Relaxed point defects in Ti5Si4 (Pnma)

Each is one defect in a periodic cell, named by the atoms that it adds and removes. Nearby atoms may have rearranged, and its site needn't be the most stable one. Unless it was free, the lattice is the bulk crystal's, which may come from another functional.

One interstitial O atom (OSi32Ti40), relaxed in r2SCAN with the lattice free:
73
Lattice="6.5047 -0.0503 6.6249 6.5066 0.0066 -6.6266 6.4633 12.6431 -0.0552" pbc="T T T"
Ti 9.75 7.555 -5.488
Ti 8.697 1.617 -4.472
Ti 8.71 4.756 -4.506
Ti 12.981 11.455 -4.527
Si 11.048 9.523 -4.263
Si 6.754 3.2 -4.075
Si 4.42 0.506 -3.556
Si 10.881 5.854 -3.582
Ti 10.82 3.16 -3.395
Ti 8.68 9.518 -3.306
Si 15.135 12.169 -3.179
Si 8.617 6.823 -3.126
Si 12.727 9.49 -2.619
Si 8.456 3.187 -2.418
Ti 6.61 1.251 -2.239
Ti 6.501 5.12 -2.189
Ti 12.997 5.094 -2.199
Ti 10.79 7.924 -2.202
Ti 10.801 11.173 -2.061
Ti 3.161 1.35 -1.264
Ti 9.784 1.208 -1.224
Ti 9.762 5.106 -1.213
Ti 7.544 7.924 -1.172
Ti 14.043 7.89 -1.191
Ti 14.134 11.026 -1.243
Ti 7.517 11.057 -1.189
Si 11.692 3.147 -0.987
Si 5.185 3.189 -1
Si 16.02 9.444 -0.754
Si 9.498 9.49 -0.748
O 4.267 0.031 -0.292
Si 5.372 6.807 -0.255
Si 11.861 6.75 -0.28
Si 18.35 12.128 -0.285
Si 12.199 11.835 -0.057
Ti 7.553 3.134 -0.027
Ti 14.064 3.141 -0.028
Ti 11.944 9.363 -0.045
Ti 5.429 9.496 -0.044
Si 1.072 0.523 0.208
Si 7.694 0.492 0.177
Si 7.619 5.837 0.171
Si 14.124 5.813 0.174
Si 9.992 3.144 0.665
Si 3.489 3.187 0.677
Si 14.331 9.439 0.902
Si 7.8 9.488 0.909
Ti 5.36 1.492 1.004
Ti 11.946 1.579 1.113
Ti 5.457 4.718 1.107
Ti 11.953 4.705 1.098
Ti 9.731 7.518 1.12
Ti 9.757 11.433 1.117
Ti 16.245 11.403 1.13
Ti 8.686 4.713 2.1
Ti 6.475 7.545 2.106
Ti 12.996 7.503 2.095
Ti 8.735 1.565 2.15
Ti 13.035 11.359 2.213
Si 11.056 9.428 2.349
Si 6.732 3.099 2.51
Si 10.87 5.809 3.041
Si 4.395 0.473 3.071
Ti 10.802 3.142 3.239
Ti 8.678 9.462 3.309
Si 8.606 6.781 3.485
Si 15.131 12.151 3.508
Si 12.735 9.418 4.012
Si 8.394 3.197 4.176
Ti 10.784 7.859 4.433
Ti 10.782 11.021 4.393
Ti 6.517 1.194 4.455
Ti 9.752 5.085 5.407
